Relaxed structures from a DFT study of interstitial B at the coincidence interface of Si-terminated CoSi2(111) with β-Si3N4(0001)

They can include metastable forms and reference structures, such as a clean host or a free molecule. Learned potentials proposed many of the starting structures, and made any amorphous part.

A periodic cell (BCo20N32Si64), relaxed in r2SCAN with the first 26 atoms held:
117
Lattice="7.5171 0 0 -3.7586 6.51 0 3.7586 -2.17 27.2728" pbc="T T T"
Si 3.755 2.171 0.519
Si 0.167 2.176 0.615
Si -1.964 5.275 0.615
Si 1.785 5.571 0.615
Si 9.728 -1.459 23.218
Si 5.142 -1.187 23.218
Si 7.67 2.648 23.218
N -0.004 4.341 23.22
N 2.367 0.247 23.263
N 6.115 1.931 23.263
N 2.783 4.335 23.263
N 8.937 -1.884 24.659
N 5.17 -0.29 24.659
N 8.434 2.176 24.659
Si 2.268 1.125 24.775
Si 5.404 1.406 24.775
N 3.755 2.171 24.774
Si 3.593 3.982 24.775
Si 9.295 -1.256 26.278
Si 5.535 -0.913 26.278
Si 7.711 2.172 26.278
Si 3.755 2.171 26.638
Co 7.246 -2.151 27.038
Co 9.51 0.845 27.038
Co 5.784 1.308 27.038
Co -0.004 4.341 27.212
Si 3.682 0.014 2.102
Si 5.629 3.199 2.102
Si 1.901 3.293 2.105
Si 7.491 -0.002 2.198
Co 0.029 2.179 2.871
Co 3.737 2.169 2.869
Co -1.922 5.374 2.873
Co 1.821 5.463 2.877
Si 1.873 1.059 3.648
Si 5.627 1.113 3.652
Si -0.027 4.34 3.652
Si 3.703 4.338 3.652
Si -0.036 2.169 5.181
Si 3.716 2.168 5.18
Si -1.924 5.416 5.181
Si 1.829 5.429 5.184
Co 1.838 1.082 5.935
Co 5.593 1.089 5.942
Co 3.709 4.335 5.94
Co -0.047 4.334 5.95
Si 3.71 -0.001 6.714
Si 7.472 -0.001 6.704
Si 1.834 3.253 6.722
Si 5.589 3.251 6.728
Si 1.804 1.107 8.231
Si 5.554 1.066 8.236
Si 3.718 4.335 8.235
Si -0.067 4.329 8.253
Co 3.648 -0.008 9.014
Co 7.452 -0.003 8.997
Co 5.578 3.223 9.042
Co 1.84 3.281 9.028
Si -0.043 2.16 9.763
Si 3.694 2.162 9.809
Si -1.982 5.395 9.803
Si 1.807 5.457 9.769
Si 3.609 0.01 11.248
Si 7.424 0 11.287
Si 5.561 3.161 11.316
Si 1.909 3.334 11.278
Co 5.504 -0.885 12.103
Co 0.096 2.189 12.068
Co 5.459 5.306 12.177
Co 3.678 2.108 12.25
Si -0.047 4.358 12.489
Si 1.796 1.004 12.64
Si 5.659 1.233 12.922
Si 3.551 4.326 12.85
B 3.462 1.514 14.076
Si -1.568 5.199 14.339
Si 5.264 -1.107 14.359
Si 0.209 2.537 14.367
N 0.035 4.343 14.399
N 6.202 1.83 14.545
N 2.873 4.414 14.506
N 2.67 0.364 14.629
N 3.798 2.179 15.651
N 5.186 -0.252 15.932
N 0.997 2.155 15.941
Si 3.661 3.956 15.896
N 5.196 4.709 15.883
Si 5.401 1.428 15.951
Si 2.377 1.198 16.083
Si 5.183 -1.173 17.372
N 6.126 1.968 17.408
Si 0.198 2.646 17.392
N 0.031 4.342 17.368
N 2.823 4.313 17.371
Si 5.991 5.045 17.384
N 2.418 0.245 17.477
N 5.208 -0.232 18.835
N 3.774 2.171 18.829
N 5.152 4.594 18.835
Si 2.391 1.164 18.926
Si 5.346 1.481 18.875
N 0.986 2.15 18.857
Si 3.591 3.877 18.861
Si 9.712 -1.486 20.317
Si 5.154 -1.15 20.308
N 6.142 1.943 20.331
Si 7.714 2.644 20.32
N 0.01 4.347 20.292
N 2.784 4.343 20.315
N 2.376 0.225 20.354
N 5.173 -0.23 21.764
Si 2.379 1.163 21.818
Si 5.327 1.481 21.804
N 0.98 2.157 21.772
N 3.76 2.171 21.791
Si 3.573 3.873 21.802
N 5.135 4.586 21.765

A periodic cell (BCo20N32Si64), relaxed in r2SCAN with the first 26 atoms held:
117
Lattice="7.5171 0 0 -3.7586 6.51 0 3.7586 -2.17 27.2728" pbc="T T T"
Si 3.755 2.171 0.519
Si 0.167 2.176 0.615
Si -1.964 5.275 0.615
Si 1.785 5.571 0.615
Si 9.728 -1.459 23.218
Si 5.142 -1.187 23.218
Si 7.67 2.648 23.218
N -0.004 4.341 23.22
N 2.367 0.247 23.263
N 6.115 1.931 23.263
N 2.783 4.335 23.263
N 8.937 -1.884 24.659
N 5.17 -0.29 24.659
N 8.434 2.176 24.659
Si 2.268 1.125 24.775
Si 5.404 1.406 24.775
N 3.755 2.171 24.774
Si 3.593 3.982 24.775
Si 9.295 -1.256 26.278
Si 5.535 -0.913 26.278
Si 7.711 2.172 26.278
Si 3.755 2.171 26.638
Co 7.246 -2.151 27.038
Co 9.51 0.845 27.038
Co 5.784 1.308 27.038
Co -0.004 4.341 27.212
Si 3.723 0.053 2.105
Si 5.669 3.234 2.107
Si 1.937 3.326 2.105
Si 7.538 0.039 2.2
Co 0.073 2.219 2.872
Co 3.781 2.21 2.873
Co -1.876 5.417 2.871
Co 1.872 5.506 2.871
Si 0.027 4.387 3.642
Si 1.923 1.107 3.657
Si 5.679 1.157 3.656
Si 3.756 4.383 3.66
Si 0.047 2.245 5.179
Si 3.802 2.249 5.184
Si -1.84 5.499 5.181
Si 1.923 5.505 5.182
Co 1.925 1.17 5.95
Co 5.685 1.169 5.944
Co 0.044 4.42 5.933
Co 3.809 4.423 5.96
Si 3.806 0.083 6.705
Si 7.567 0.091 6.733
Si 1.927 3.349 6.713
Si 5.695 3.338 6.727
Si 1.928 1.236 8.241
Si 5.682 1.173 8.23
Si 0.06 4.448 8.23
Si 3.87 4.46 8.253
Co 3.776 0.1 9.004
Co 5.756 3.317 9.048
Co 1.968 3.442 9.015
Co 7.589 0.137 9.051
Si 3.819 2.281 9.748
Si 0.142 2.283 9.836
Si -1.841 5.511 9.782
Si 1.94 5.639 9.786
Si 3.732 0.149 11.249
Si 2.015 3.587 11.214
Si 5.715 3.239 11.284
Si 7.615 0.187 11.373
Co 3.752 2.298 12.07
Co -1.921 5.33 12.11
Co 5.627 -0.717 12.173
Co 0.519 2.292 12.281
Si 0.057 4.466 12.523
Si 3.698 4.519 12.785
Si 5.794 1.393 12.876
Si 2.163 0.87 12.994
B 2.372 2.89 13.329
Si 5.252 -1.125 14.361
N 2.694 4.033 14.419
N -0.01 4.368 14.426
Si 5.852 5.065 14.417
N 6.121 1.932 14.54
Si 0.181 2.584 14.462
N 2.337 0.218 14.608
N 5.272 -0.295 15.893
N 5.066 4.55 15.903
Si 2.353 1.133 16.014
Si 5.343 1.422 15.957
N 3.771 2.073 15.986
N 0.986 2.167 15.959
Si 3.557 3.745 15.951
N -0.034 4.329 17.342
Si 5.135 -1.197 17.371
N 2.317 0.183 17.441
N 6.141 1.907 17.414
Si 0.181 2.627 17.409
N 2.743 4.272 17.392
Si 5.898 4.988 17.383
N 5.16 -0.254 18.83
Si 2.364 1.117 18.891
Si 5.326 1.462 18.871
N 0.984 2.146 18.864
N 3.746 2.128 18.878
Si 3.535 3.827 18.873
N 5.101 4.539 18.852
Si 9.682 -1.513 20.312
Si 5.122 -1.165 20.308
N 2.341 0.198 20.344
N 6.136 1.916 20.329
Si 7.703 2.625 20.319
N -0.017 4.327 20.292
N 2.753 4.33 20.33
N 5.156 -0.237 21.765
Si 2.37 1.149 21.801
Si 5.319 1.474 21.8
N 0.973 2.149 21.776
N 3.75 2.16 21.802
Si 3.561 3.861 21.801
N 5.124 4.571 21.778

A periodic cell (BCo20N32Si64), relaxed in r2SCAN with the first 26 atoms held:
117
Lattice="7.5171 0 0 -3.7586 6.51 0 3.7586 -2.17 27.2728" pbc="T T T"
Si 3.755 2.171 0.519
Si 0.167 2.176 0.615
Si -1.964 5.275 0.615
Si 1.785 5.571 0.615
Si 9.728 -1.459 23.218
Si 5.142 -1.187 23.218
Si 7.67 2.648 23.218
N -0.004 4.341 23.22
N 2.367 0.247 23.263
N 6.115 1.931 23.263
N 2.783 4.335 23.263
N 8.937 -1.884 24.659
N 5.17 -0.29 24.659
N 8.434 2.176 24.659
Si 2.268 1.125 24.775
Si 5.404 1.406 24.775
N 3.755 2.171 24.774
Si 3.593 3.982 24.775
Si 9.295 -1.256 26.278
Si 5.535 -0.913 26.278
Si 7.711 2.172 26.278
Si 3.755 2.171 26.638
Co 7.246 -2.151 27.038
Co 9.51 0.845 27.038
Co 5.784 1.308 27.038
Co -0.004 4.341 27.212
Si 3.699 0.01 2.098
Si 5.642 3.194 2.098
Si 1.916 3.282 2.1
Si 7.509 -0.008 2.193
Co 0.043 2.169 2.86
Co 3.755 2.162 2.863
Co -1.906 5.373 2.861
Co 1.843 5.455 2.86
Si 1.892 1.056 3.64
Si 5.646 1.102 3.641
Si -0.006 4.334 3.619
Si 3.726 4.33 3.636
Si -0.004 2.151 5.162
Si 3.755 2.152 5.166
Si -1.889 5.412 5.16
Si 1.874 5.412 5.158
Co 1.874 1.073 5.925
Co 5.632 1.059 5.931
Co -0.007 4.329 5.9
Co 3.758 4.326 5.92
Si 3.744 -0.019 6.688
Si 7.514 -0.016 6.704
Si 5.638 3.234 6.671
Si 1.872 3.251 6.667
Si 5.603 1.023 8.211
Si 1.863 1.119 8.196
Si -0.025 4.334 8.186
Si 3.796 4.315 8.205
Co 3.666 -0.032 9.005
Co 7.524 -0.031 9.022
Co 5.679 3.167 8.965
Co 1.878 3.34 8.961
Si 0.111 2.105 9.711
Si 3.726 2.164 9.714
Si -1.94 5.336 9.787
Si 1.842 5.522 9.768
Si 5.929 3.129 11.108
Si 1.87 3.49 11.173
Si 3.517 -0.012 11.264
Si 7.502 -0.029 11.37
Co 3.369 2.121 11.994
Co 5.453 -0.761 12.149
Co 0.341 2.138 12.124
Co 5.425 5.044 12.232
B 4.74 3.177 12.629
Si 0.018 4.354 12.576
Si 5.706 1.339 12.931
Si 1.878 0.723 12.956
Si 3.311 4.444 12.957
Si 0.208 2.512 14.423
N -0.009 4.323 14.438
Si 5.172 -1.069 14.457
Si 5.869 5.061 14.46
N 2.332 0.241 14.581
N 6.173 1.818 14.574
N 2.769 4.417 14.602
N 1.003 2.187 15.946
N 3.759 2.185 15.945
N 5.076 -0.214 15.968
Si 2.386 1.18 15.991
Si 5.307 1.48 15.993
Si 3.569 3.873 15.992
N 5.141 4.551 15.952
Si 5.116 -1.146 17.415
N 2.351 0.223 17.431
N 6.148 1.929 17.43
Si 0.195 2.641 17.402
N -0.01 4.339 17.39
N 2.762 4.371 17.434
Si 5.939 5.023 17.409
N 5.143 -0.212 18.872
Si 2.381 1.146 18.888
Si 5.329 1.498 18.888
N 0.991 2.158 18.865
N 3.753 2.175 18.878
Si 3.548 3.877 18.889
N 5.12 4.575 18.868
Si 9.697 -1.49 20.323
Si 5.126 -1.143 20.325
N 2.359 0.22 20.344
N 6.143 1.94 20.344
Si 7.714 2.641 20.321
N -0.005 4.342 20.313
N 2.76 4.357 20.346
N 5.156 -0.224 21.782
Si 2.376 1.159 21.802
Si 5.32 1.484 21.802
N 0.978 2.155 21.78
N 3.754 2.172 21.809
Si 3.567 3.872 21.802
N 5.128 4.584 21.78

A periodic cell (BCo20N32Si64), relaxed in r2SCAN with the first 26 atoms held:
117
Lattice="7.5171 0 0 -3.7586 6.51 0 3.7586 -2.17 27.2728" pbc="T T T"
Si 3.755 2.171 0.519
Si 0.167 2.176 0.615
Si -1.964 5.275 0.615
Si 1.785 5.571 0.615
Si 9.728 -1.459 23.218
Si 5.142 -1.187 23.218
Si 7.67 2.648 23.218
N -0.004 4.341 23.22
N 2.367 0.247 23.263
N 6.115 1.931 23.263
N 2.783 4.335 23.263
N 8.937 -1.884 24.659
N 5.17 -0.29 24.659
N 8.434 2.176 24.659
Si 2.268 1.125 24.775
Si 5.404 1.406 24.775
N 3.755 2.171 24.774
Si 3.593 3.982 24.775
Si 9.295 -1.256 26.278
Si 5.535 -0.913 26.278
Si 7.711 2.172 26.278
Si 3.755 2.171 26.638
Co 7.246 -2.151 27.038
Co 9.51 0.845 27.038
Co 5.784 1.308 27.038
Co -0.004 4.341 27.212
Si 3.699 0.012 2.092
Si 5.645 3.201 2.092
Si 1.913 3.289 2.093
Si 7.51 -0.003 2.189
Co 3.754 2.168 2.838
Co 0.044 2.178 2.855
Co -1.903 5.376 2.858
Co 1.841 5.461 2.859
Si 1.895 1.062 3.617
Si 5.644 1.112 3.617
Si -0.006 4.339 3.619
Si 3.725 4.333 3.617
Si 3.752 2.165 5.13
Si -0.001 2.17 5.152
Si -1.884 5.414 5.153
Si 1.866 5.423 5.153
Co 1.889 1.089 5.892
Co 5.615 1.09 5.891
Co -0.007 4.334 5.911
Co 3.75 4.316 5.892
Si 7.51 -0.004 6.593
Si 3.749 -0.004 6.682
Si 5.632 3.247 6.681
Si 1.874 3.253 6.684
Si 1.884 1.113 8.171
Si 5.595 1.074 8.17
Si -0.007 4.334 8.184
Si 3.773 4.308 8.172
Co 7.509 -0.005 8.813
Co 3.715 -0.028 9.008
Co 5.669 3.229 9.006
Co 1.872 3.294 9.009
Si 0.033 2.168 9.724
Si 3.753 2.166 9.718
Si -1.903 5.385 9.724
Si 1.852 5.454 9.725
Si 7.514 -0.003 10.891
Si 3.655 0.021 11.27
Si 5.664 3.153 11.268
Si 1.945 3.331 11.271
Co 3.753 2.168 11.981
Co 5.647 -0.799 12.234
Co 0.239 2.013 12.234
Co 5.378 5.288 12.233
Si -0.004 4.338 12.514
B 7.516 -0.002 12.776
Si 2.124 0.966 13.01
Si 5.609 1.357 13.009
Si 3.528 4.179 13.01
N -0.004 4.338 14.384
Si 5.247 -1.139 14.46
Si 0.143 2.529 14.459
Si 5.872 5.114 14.46
N 2.433 0.276 14.607
N 6.053 1.971 14.606
N 2.776 4.259 14.608
N 5.168 -0.239 15.953
Si 2.38 1.182 16.027
Si 5.296 1.472 16.027
N 0.962 2.148 15.953
Si 3.587 3.852 16.028
N 5.133 4.596 15.954
N 3.754 2.169 16.059
Si 5.134 -1.154 17.419
Si 0.187 2.636 17.419
N -0.004 4.339 17.378
Si 5.943 5.026 17.419
N 2.353 0.22 17.457
N 6.143 1.931 17.457
N 2.767 4.357 17.458
N 5.144 -0.216 18.875
Si 2.383 1.146 18.908
Si 5.327 1.494 18.908
N 0.994 2.159 18.875
N 3.755 2.17 18.92
Si 3.554 3.87 18.908
N 5.126 4.566 18.875
Si 9.698 -1.494 20.329
Si 5.126 -1.145 20.329
Si 7.715 2.64 20.329
N -0.004 4.34 20.315
N 2.355 0.215 20.357
N 6.147 1.936 20.356
N 2.761 4.36 20.357
N 5.152 -0.224 21.784
Si 2.377 1.159 21.808
Si 5.319 1.483 21.808
N 0.982 2.157 21.784
N 3.755 2.17 21.819
Si 3.568 3.869 21.809
N 5.13 4.578 21.784

A periodic cell (BCo20N32Si64), relaxed in r2SCAN with the first 26 atoms held:
117
Lattice="7.5171 0 0 -3.7586 6.51 0 3.7586 -2.17 27.2728" pbc="T T T"
Si 3.755 2.171 0.519
Si 0.167 2.176 0.615
Si -1.964 5.275 0.615
Si 1.785 5.571 0.615
Si 9.728 -1.459 23.218
Si 5.142 -1.187 23.218
Si 7.67 2.648 23.218
N -0.004 4.341 23.22
N 2.367 0.247 23.263
N 6.115 1.931 23.263
N 2.783 4.335 23.263
N 8.937 -1.884 24.659
N 5.17 -0.29 24.659
N 8.434 2.176 24.659
Si 2.268 1.125 24.775
Si 5.404 1.406 24.775
N 3.755 2.171 24.774
Si 3.593 3.982 24.775
Si 9.295 -1.256 26.278
Si 5.535 -0.913 26.278
Si 7.711 2.172 26.278
Si 3.755 2.171 26.638
Co 7.246 -2.151 27.038
Co 9.51 0.845 27.038
Co 5.784 1.308 27.038
Co -0.004 4.341 27.212
Si 3.683 0.006 2.1
Si 5.628 3.196 2.099
Si 1.901 3.28 2.102
Si 7.491 -0.011 2.195
Co 0.026 2.17 2.861
Co 3.738 2.161 2.862
Co -1.926 5.37 2.871
Co 1.823 5.45 2.867
Si 1.871 1.055 3.643
Si 5.626 1.101 3.636
Si -0.03 4.331 3.638
Si 3.702 4.326 3.654
Si 3.721 2.148 5.161
Si -0.03 2.153 5.162
Si -1.929 5.399 5.172
Si 1.832 5.407 5.166
Co 1.845 1.073 5.93
Co 5.606 1.065 5.919
Co -0.045 4.317 5.932
Co 3.7 4.308 5.95
Si 3.718 -0.018 6.677
Si 7.483 -0.022 6.683
Si 1.82 3.235 6.724
Si 5.593 3.23 6.687
Si 5.603 1.034 8.192
Si 1.813 1.097 8.216
Si -0.094 4.319 8.215
Si 3.699 4.286 8.231
Co 7.515 -0.064 8.98
Co 3.678 -0.019 8.975
Co 5.579 3.181 8.991
Co 1.753 3.274 9.066
Si 3.656 2.144 9.703
Si -1.908 5.34 9.748
Si 1.828 5.519 9.715
Si -0.101 2.072 9.78
Si 3.617 0.034 11.236
Si 7.7 -0.137 11.309
Si 5.399 3.077 11.257
Si 1.986 3.703 11.258
B 6.6 1.435 11.776
Co 3.41 2.233 11.985
Co 5.617 -0.601 12.125
Co 5.61 5.141 12.139
Co 0.766 2.167 12.224
Si 0.101 4.353 12.523
Si 3.615 4.365 12.911
Si 2.123 0.749 13.043
Si 5.121 1.41 13.105
Si 5.3 -1.065 14.415
Si 0.195 2.476 14.361
N 0.104 4.319 14.384
Si 5.949 5.009 14.445
N 6.043 1.999 14.52
N 2.919 4.445 14.534
N 2.421 0.181 14.639
N 5.189 -0.202 15.937
N 0.956 2.118 15.913
Si 2.38 1.165 16.011
Si 5.316 1.512 15.99
N 3.744 2.18 15.968
Si 3.623 3.88 15.972
N 5.208 4.522 15.953
Si 5.165 -1.136 17.391
N 2.371 0.215 17.449
N 6.149 1.956 17.433
Si 0.206 2.639 17.384
N 0.038 4.345 17.369
N 2.802 4.373 17.411
Si 5.979 5.014 17.41
N 5.171 -0.21 18.858
Si 2.391 1.146 18.895
Si 5.34 1.502 18.886
N 1 2.158 18.855
N 3.763 2.173 18.886
Si 3.571 3.876 18.878
N 5.147 4.566 18.865
Si 9.708 -1.491 20.323
Si 5.141 -1.141 20.314
N 2.365 0.22 20.349
N 6.152 1.942 20.344
Si 7.723 2.643 20.314
N 0.008 4.345 20.307
N 2.775 4.359 20.334
N 5.163 -0.226 21.777
Si 2.379 1.161 21.804
Si 5.325 1.484 21.799
N 0.983 2.159 21.779
N 3.759 2.172 21.811
Si 3.571 3.873 21.799
N 5.134 4.583 21.779

A periodic cell (BCo20N32Si64), relaxed in r2SCAN with the first 26 atoms held:
117
Lattice="7.5171 0 0 -3.7586 6.51 0 3.7586 -2.17 27.2728" pbc="T T T"
Si 3.755 2.171 0.519
Si 0.167 2.176 0.615
Si -1.964 5.275 0.615
Si 1.785 5.571 0.615
Si 9.728 -1.459 23.218
Si 5.142 -1.187 23.218
Si 7.67 2.648 23.218
N -0.004 4.341 23.22
N 2.367 0.247 23.263
N 6.115 1.931 23.263
N 2.783 4.335 23.263
N 8.937 -1.884 24.659
N 5.17 -0.29 24.659
N 8.434 2.176 24.659
Si 2.268 1.125 24.775
Si 5.404 1.406 24.775
N 3.755 2.171 24.774
Si 3.593 3.982 24.775
Si 9.295 -1.256 26.278
Si 5.535 -0.913 26.278
Si 7.711 2.172 26.278
Si 3.755 2.171 26.638
Co 7.246 -2.151 27.038
Co 9.51 0.845 27.038
Co 5.784 1.308 27.038
Co -0.004 4.341 27.212
Si 3.667 0.018 2.094
Si 5.61 3.205 2.1
Si 1.881 3.299 2.101
Si 7.468 0.001 2.194
Co 0.005 2.182 2.859
Co 3.718 2.177 2.852
Co -1.946 5.381 2.857
Co 1.801 5.466 2.873
Si 1.853 1.064 3.617
Si 5.601 1.117 3.64
Si -0.053 4.344 3.633
Si 3.684 4.34 3.638
Si -0.079 2.181 5.16
Si 3.683 2.175 5.15
Si -1.956 5.426 5.152
Si 1.796 5.435 5.172
Co 1.804 1.092 5.892
Co 5.546 1.105 5.931
Co -0.097 4.344 5.929
Co 3.691 4.335 5.928
Si 7.432 0.004 6.641
Si 3.67 0.004 6.684
Si 1.797 3.266 6.655
Si 5.552 3.258 6.745
Si 1.784 1.095 8.156
Si 5.472 1.078 8.21
Si 3.693 4.322 8.211
Si -0.13 4.38 8.212
Co 7.396 -0.024 8.914
Co 1.791 3.308 8.941
Co 3.583 0.008 9.007
Co 5.546 3.239 9.132
Si -0.048 2.13 9.429
Si 1.74 5.479 9.732
Si 3.588 2.182 9.786
Si -2.07 5.455 9.826
Si 7.258 0.097 11.216
Si 1.696 3.403 11.212
Si 3.46 0.07 11.252
Si 5.172 3.375 11.388
Co 7.146 2.401 11.531
Co 5.389 -0.846 12.098
Co 3.408 2.153 12.174
Co 5.254 5.482 12.24
Si -0.239 4.426 12.434
Si 1.277 1.368 12.634
Si 5.497 1.326 12.851
Si 3.376 4.393 12.895
B 3.173 1.143 13.671
N 0.002 4.233 14.295
Si -1.621 5.176 14.397
Si 1.454 5.359 14.389
N 6.156 1.826 14.465
Si 0.248 2.429 14.458
N 2.822 4.355 14.564
N 2.799 0.26 14.695
N 5.194 -0.255 15.925
Si 5.386 1.448 15.943
N 5.18 4.698 15.914
N 1.036 2.098 15.984
N 3.857 2.231 15.991
Si 3.646 3.925 15.971
Si 2.501 1.209 16.093
Si 5.176 -1.155 17.387
N 6.189 1.918 17.409
Si 0.235 2.621 17.42
N 0.043 4.324 17.354
N 2.815 4.36 17.422
Si 6.002 5.038 17.403
N 2.447 0.229 17.491
N 5.182 -0.219 18.852
Si 2.424 1.155 18.933
Si 5.363 1.491 18.871
N 1.024 2.154 18.886
N 3.793 2.179 18.895
Si 3.592 3.88 18.883
N 5.165 4.579 18.852
Si 9.721 -1.492 20.324
Si 5.153 -1.143 20.313
N 6.164 1.936 20.337
Si 7.731 2.641 20.329
N 0.019 4.343 20.305
N 2.789 4.361 20.334
N 2.383 0.217 20.368
N 5.169 -0.226 21.775
Si 2.387 1.163 21.817
Si 5.331 1.483 21.797
N 0.99 2.159 21.787
N 3.765 2.173 21.811
Si 3.576 3.873 21.803
N 5.14 4.58 21.775

A slab (BCo20N32Si64), relaxed in r2SCAN with the first 26 atoms held:
117
Lattice="7.5171 0 0 -3.7586 6.51 0 0 0 38.84" pbc="T T F"
Si 0.153 2.648 15.513
N -0.004 4.341 15.516
Si -1.548 5.051 15.513
Si 1.383 5.323 15.513
N 2.367 0.247 15.559
N 6.115 1.93 15.559
N 2.783 4.335 15.559
N 0.917 2.176 16.954
N -2.339 4.626 16.954
N 1.41 6.22 16.954
Si 2.268 1.125 17.071
Si 5.404 1.406 17.071
N 3.755 2.171 17.07
Si 3.593 3.981 17.071
Si 0.194 2.171 18.574
Si -1.982 5.254 18.574
Si 1.775 5.597 18.574
Si 3.755 2.171 18.934
Co 1.993 0.845 19.334
Co 5.784 1.308 19.334
Co 3.487 4.359 19.334
Co -0.004 4.341 19.508
Si 7.513 0.001 20.088
Si 3.926 0.006 20.184
Si 1.795 3.105 20.184
Si 5.544 3.401 20.184
N -0.727 4.158 6.303
B -0.102 5.487 6.41
Si -0.086 2.483 6.551
N 6.106 1.356 6.733
N 3.408 4.974 6.829
Si 1.987 6.079 6.765
N -1.271 6.409 6.804
Si -2.257 4.991 6.899
N 3.657 2.179 8.049
Si 2.322 1.098 8.085
N 0.912 2.162 8.066
Si 5.244 1.505 8.264
Si 3.506 3.883 8.27
N -2.378 4.313 8.446
N 1.369 6.31 8.378
N 2.298 0.217 9.632
Si 0.181 2.617 9.619
N 6.116 1.951 9.693
N -0.007 4.319 9.679
N 2.709 4.317 9.722
Si -1.569 4.996 9.748
Si 1.343 5.345 9.746
Si 2.356 1.133 11.114
N 0.963 2.137 11.108
N 3.744 2.153 11.115
Si 5.325 1.488 11.161
Si 3.543 3.855 11.171
N -2.414 4.581 11.194
N 1.384 6.288 11.187
N 2.355 0.227 12.606
N 6.133 1.938 12.622
Si 0.19 2.633 12.586
N -0.012 4.337 12.605
N 2.75 4.331 12.634
Si -1.585 5.026 12.629
Si 1.365 5.355 12.63
Si 2.371 1.157 14.08
Si 5.323 1.482 14.09
N 0.969 2.15 14.059
N 3.755 2.167 14.094
Si 3.564 3.866 14.095
N -2.395 4.589 14.082
N 1.402 6.282 14.079
Si 1.885 1.033 21.672
Si 5.675 1.132 21.671
Si 3.699 4.364 21.671
Si -0.006 4.347 21.768
Co 3.807 0.013 22.446
Co 7.51 0.004 22.446
Co 1.854 3.208 22.443
Co 5.599 3.303 22.446
Si -0.038 2.17 23.227
Si 3.754 2.173 23.22
Si 1.892 5.4 23.226
Si -1.871 5.457 23.227
Si 3.761 0.009 24.757
Si 7.51 0.008 24.757
Si 1.868 3.254 24.756
Si 5.625 3.271 24.758
Co -0.015 2.178 25.517
Co 3.751 2.179 25.517
Co -1.883 5.442 25.517
Co 1.877 5.426 25.515
Si 1.869 1.1 26.286
Si 5.63 1.09 26.285
Si -0.007 4.351 26.288
Si 3.756 4.353 26.285
Si -0.009 2.193 27.82
Si 3.75 2.193 27.823
Si -1.886 5.449 27.821
Si 1.874 5.447 27.819
Co 1.871 1.107 28.586
Co 5.628 1.104 28.586
Co -0.007 4.36 28.587
Co 3.754 4.359 28.586
Si -0.007 0.017 29.376
Si 3.749 0.016 29.374
Si -1.885 3.271 29.375
Si 1.872 3.274 29.374
Si 1.871 1.115 30.888
Si 5.631 1.115 30.889
Si -0.007 4.37 30.89
Si 3.752 4.371 30.889
Co -0.007 0.03 31.664
Co 3.751 0.03 31.661
Co -1.886 3.285 31.662
Co 1.872 3.285 31.661
Si -0.007 2.197 32.319
Si 3.752 2.197 32.316
Si -1.887 5.453 32.318
Si 1.872 5.453 32.319

A slab (Co20N32Si64), relaxed in r2SCAN with the first 26 atoms held:
116
Lattice="7.5171 0 0 -3.7586 6.51 0 0 0 38.84" pbc="T T F"
Si 0.153 2.648 15.513
N -0.004 4.341 15.516
Si -1.548 5.051 15.513
Si 1.383 5.323 15.513
N 2.367 0.247 15.559
N 6.115 1.93 15.559
N 2.783 4.335 15.559
N 0.917 2.176 16.954
N -2.339 4.626 16.954
N 1.41 6.22 16.954
Si 2.268 1.125 17.071
Si 5.404 1.406 17.071
N 3.755 2.171 17.07
Si 3.593 3.981 17.071
Si 0.194 2.171 18.574
Si -1.982 5.254 18.574
Si 1.775 5.597 18.574
Si 3.755 2.171 18.934
Co 1.993 0.845 19.334
Co 5.784 1.308 19.334
Co 3.487 4.359 19.334
Co -0.004 4.341 19.508
Si 7.513 0.001 20.088
Si 3.926 0.006 20.184
Si 1.795 3.105 20.184
Si 5.544 3.401 20.184
N -0.438 3.97 6.21
N 3.064 4.731 6.737
N 2.194 0.138 6.75
N 6.258 1.309 6.824
Si -0.103 2.543 6.88
Si -1.464 5.04 6.908
Si 2.384 6.136 7.082
Si 2.299 1.109 8.088
N 3.666 2.204 8.058
Si 3.567 3.928 8.134
N 0.952 2.241 8.182
Si 5.191 1.527 8.295
N -2.29 4.392 8.298
N 1.284 6.323 8.347
N 2.3 0.241 9.652
N 6.12 1.949 9.701
Si 0.179 2.652 9.693
N -0.012 4.346 9.713
N 2.782 4.37 9.665
Si -1.584 5.029 9.72
Si 1.365 5.338 9.732
Si 2.366 1.142 11.126
N 0.974 2.156 11.142
N 3.746 2.166 11.121
Si 3.548 3.874 11.137
Si 5.321 1.492 11.172
N -2.404 4.582 11.171
N 1.395 6.291 11.176
N 2.357 0.229 12.61
N 6.134 1.943 12.629
Si 0.19 2.642 12.609
N -0.01 4.343 12.614
N 2.757 4.339 12.618
Si -1.584 5.028 12.617
Si 1.371 5.359 12.623
Si 2.373 1.156 14.083
Si 5.321 1.483 14.093
N 0.973 2.151 14.069
N 3.754 2.169 14.096
Si 3.564 3.871 14.086
N -2.394 4.592 14.075
N 1.404 6.283 14.077
Si 1.886 1.031 21.672
Si 5.676 1.13 21.671
Si 3.7 4.362 21.671
Si -0.005 4.345 21.768
Co 3.808 0.011 22.446
Co 7.511 0.002 22.446
Co 1.856 3.206 22.443
Co 5.601 3.301 22.446
Si -0.036 2.167 23.227
Si 3.756 2.171 23.22
Si 1.893 5.398 23.227
Si -1.87 5.455 23.227
Si 3.763 0.005 24.757
Si 7.513 0.004 24.757
Si 1.871 3.25 24.756
Si 5.628 3.267 24.758
Co -0.013 2.174 25.517
Co 3.754 2.175 25.517
Co -1.88 5.438 25.517
Co 1.879 5.422 25.515
Si 1.872 1.096 26.286
Si 5.633 1.086 26.285
Si -0.004 4.347 26.288
Si 3.758 4.349 26.285
Si -0.006 2.187 27.82
Si 3.754 2.188 27.823
Si -1.882 5.444 27.821
Si 1.877 5.442 27.819
Co 1.875 1.102 28.586
Co 5.632 1.098 28.587
Co -0.003 4.355 28.587
Co 3.758 4.353 28.587
Si -0.003 0.011 29.376
Si 3.753 0.01 29.374
Si -1.881 3.265 29.375
Si 1.876 3.268 29.374
Si 1.875 1.109 30.889
Si 5.635 1.109 30.889
Si -0.003 4.364 30.89
Si 3.756 4.365 30.889
Co -0.003 0.024 31.665
Co 3.755 0.024 31.661
Co -1.881 3.278 31.662
Co 1.877 3.279 31.662
Si -0.003 2.191 32.32
Si 3.756 2.191 32.316
Si -1.882 5.447 32.318
Si 1.876 5.447 32.319
